Relaxed surfaces of GaPO4 (P3121)

Miller indices refer to the conventional cell with roughly a = 4.9 Å, c = 11.0 Å. A slab's termination, or an adsorbate's site, needn't be the most stable one. Unless it was free, the lattice is the bulk crystal's, which may come from another functional.

A (01-12) slab (12 Ga, 48 O and 12 P atoms), relaxed in r2SCAN:
72
Lattice="4.9035 0 0 0 13.9625 0 0 0 27.849" pbc="T T F"
O 0.692 6.987 7.862
O 2.591 0.29 7.976
O 3.306 2.679 8.442
O 0.894 9.842 8.542
O 2.792 5.671 8.656
O 0.397 12.307 8.652
P 1.317 6.012 8.896
Ga 3.654 13 8.939
O 0.575 4.677 8.979
P 2.815 1.371 9.069
O 2.693 11.459 9.077
Ga 0.267 8.277 9.188
Ga 3.739 4.228 9.301
P 1.201 11.16 9.271
O 3.89 0.633 9.93
O 1.567 1.649 9.925
O 1.175 6.917 10.169
O 3.7 8.568 10.229
O 0.883 10.989 10.766
O 3.543 3.83 11.068
Ga 1.217 1.357 11.707
P 3.714 8.428 11.785
O 3.053 12.602 11.784
O 0.521 5.181 11.967
O 2.978 7.159 12.214
Ga 2.027 11.139 12.198
P 4.49 4.018 12.28
O 0.257 8.319 12.282
O 0.212 13.897 12.301
O 3.083 9.675 12.394
O 2.839 1.047 12.514
O 0.447 2.773 12.506
Ga 1.217 6.753 12.537
P 3.641 13.72 12.681
O 3.606 4.259 13.493
O 1.076 11.397 13.71
O 3.527 13.247 14.139
O 1.155 6.423 14.356
P 1.189 10.924 15.167
Ga 3.669 3.928 15.312
O 2.898 7.908 15.343
O 0.387 9.634 15.335
O 0.631 1.007 15.455
O 2.664 10.747 15.548
O 2.709 2.363 15.567
O 0.526 3.522 15.635
P 2.039 6.663 15.569
Ga 4.479 13.505 15.651
O 2.973 5.5 15.882
P 1.262 2.253 16.064
Ga 3.669 9.325 16.142
O 0.601 12.042 16.065
O 1.091 6.851 16.781
O 3.335 13.655 17.083
O 1.249 2.114 17.62
O 3.627 3.764 17.68
O 4.019 9.033 17.924
O 1.438 10.049 17.919
Ga 1.287 6.454 18.548
P 3.653 13.484 18.578
Ga 2.719 2.404 18.661
P 0.363 9.31 18.78
O 0.241 13.184 18.772
O 3.027 6.004 18.87
Ga 1.202 11.644 18.91
P 3.769 4.669 18.953
O 0.34 5.01 19.193
O 2.849 12.337 19.197
O 3.345 0.839 19.307
O 0.854 8.003 19.407
O 0.139 10.391 19.873
O 3.144 3.695 19.987
